Relaxed surfaces of Ba2ZnWO6 (Fm-3m)

Miller indices refer to the conventional cell with roughly a = 8.3 Å. A slab's termination, or an adsorbate's site, needn't be the most stable one. Unless it was free, the lattice is the bulk crystal's, which may come from another functional.

A (111) slab with OH added as an adsorbate (16 Ba, 1 H, 49 O, 8 W and 8 Zn atoms, net moment 0.9 μB), relaxed in RPBE with the first 42 atoms held:
82
Lattice="5.86 10.1498 0 -5.86 10.1498 0 0 0 25.3694" pbc="T T F"
Zn 0 0.001 7.328
Zn 0 10.151 7.328
O -4.277 11.081 7.672
O -1.583 11.081 7.672
O 1.583 11.081 7.672
O 4.277 11.081 7.672
Ba 0 3.526 7.888
O 0 8.359 7.86
O -2.93 13.449 7.928
O 2.93 13.449 7.928
Ba 0 13.676 7.888
O 0 18.509 7.86
O -1.373 6.008 8.027
O 1.373 6.008 8.027
Ba -2.93 8.293 7.977
Ba 2.93 8.293 7.977
O -1.373 16.158 8.027
O 1.373 16.158 8.027
W -2.93 11.88 8.867
W 2.93 11.88 8.867
W 0 6.726 9.032
W 0 16.876 9.032
O -2.93 10.201 10.041
O 2.93 10.201 10.041
O -4.336 12.554 10.044
O -1.524 12.554 10.044
O 1.524 12.554 10.044
O 4.336 12.554 10.044
O 0 5.17 10.202
O -1.372 7.641 10.219
O 1.372 7.641 10.219
Ba -2.93 15.22 10.21
Ba 2.93 15.22 10.21
O 0 15.32 10.202
O -1.372 17.791 10.219
O 1.372 17.791 10.219
Ba 0 10.12 10.504
Ba 0 20.27 10.504
Zn -2.93 8.444 11.343
Zn 2.93 8.444 11.343
Zn 0 3.397 11.526
Zn 0 13.547 11.526
Ba 2.936 11.868 12.373
Ba -2.92 11.88 12.499
O -1.554 4.255 12.63
O 1.558 4.262 12.554
O 1.619 14.311 12.608
O -1.534 14.454 12.59
O -3.026 6.677 12.723
O 2.905 6.728 12.686
Ba -0.007 6.767 12.652
O -1.307 9.307 12.738
O -0.035 11.795 12.735
Ba -0.022 16.908 12.687
O -0.056 1.68 12.838
O 1.474 9.526 12.843
O 4.556 9.39 12.861
O -4.39 9.53 12.851
W 2.914 5.098 13.855
W 2.889 15.248 13.883
W -5.803 10.14 14.046
W -0.044 10.148 13.977
O 1.51 5.784 14.833
O -2.932 13.573 14.769
Ba -0.017 3.517 14.911
O -1.608 5.885 14.851
O -1.554 10.864 14.895
O 1.474 15.846 14.88
O -1.606 16.005 14.875
Ba -2.893 8.341 14.986
Ba 2.916 8.326 14.952
O 0.091 8.622 14.975
O 3.039 13.604 14.987
O 0.196 18.743 15.004
O 4.438 10.81 15.206
O -4.546 11.123 15.177
O 1.17 11.135 15.191
Ba -0.143 13.632 15.201
Zn 2.888 11.798 15.528
Zn -2.934 11.888 15.959
O -1.828 12.52 17.386
H -2.307 13.06 18.033

A (111) slab (16 Ba, 48 O, 8 W and 8 Zn atoms), relaxed in RPBE with the first 42 atoms held:
80
Lattice="5.86 10.1498 0 -5.86 10.1498 0 0 0 25.3694" pbc="T T F"
Zn 0 0.001 7.328
Zn 0 10.151 7.328
O -4.277 11.081 7.672
O -1.583 11.081 7.672
O 1.583 11.081 7.672
O 4.277 11.081 7.672
Ba 0 3.526 7.888
O 0 8.359 7.86
O -2.93 13.449 7.928
O 2.93 13.449 7.928
Ba 0 13.676 7.888
O 0 18.509 7.86
O -1.373 6.008 8.027
O 1.373 6.008 8.027
Ba -2.93 8.293 7.977
Ba 2.93 8.293 7.977
O -1.373 16.158 8.027
O 1.373 16.158 8.027
W -2.93 11.88 8.867
W 2.93 11.88 8.867
W 0 6.726 9.032
W 0 16.876 9.032
O -2.93 10.201 10.041
O 2.93 10.201 10.041
O -4.336 12.554 10.044
O -1.524 12.554 10.044
O 1.524 12.554 10.044
O 4.336 12.554 10.044
O 0 5.17 10.202
O -1.372 7.641 10.219
O 1.372 7.641 10.219
Ba -2.93 15.22 10.21
Ba 2.93 15.22 10.21
O 0 15.32 10.202
O -1.372 17.791 10.219
O 1.372 17.791 10.219
Ba 0 10.12 10.504
Ba 0 20.27 10.504
Zn -2.93 8.444 11.343
Zn 2.93 8.444 11.343
Zn 0 3.397 11.526
Zn 0 13.547 11.526
Ba -2.914 11.882 12.365
Ba 2.945 11.88 12.366
O 1.564 4.148 12.645
O -1.55 4.278 12.626
O 1.565 14.295 12.648
O -1.55 14.43 12.623
O -3.032 6.674 12.671
O 2.828 6.675 12.671
Ba -0.029 6.762 12.661
Ba -0.029 16.912 12.662
O -0.156 1.643 12.822
O -1.35 9.31 12.796
O 4.511 9.311 12.795
O -0.159 11.792 12.824
O -4.422 9.582 12.902
O 1.437 9.58 12.901
W 2.904 5.104 13.828
W 2.904 15.253 13.83
W -0.059 10.125 14.011
W 5.801 10.127 14.01
O -1.616 5.899 14.832
O -1.617 16.049 14.833
Ba -0.053 3.561 14.913
O 1.51 5.75 14.854
Ba -0.054 13.709 14.914
O 1.508 15.902 14.854
Ba -2.968 8.276 15.004
Ba 2.893 8.28 15.003
O 0.13 8.593 14.99
O -2.829 13.605 14.965
O 3.031 13.609 14.973
O 0.128 18.745 14.99
O -1.623 10.7 15.112
O 4.235 10.704 15.107
O -4.823 11.189 15.273
O 1.04 11.187 15.271
Zn -3.069 11.814 15.513
Zn 2.791 11.817 15.516
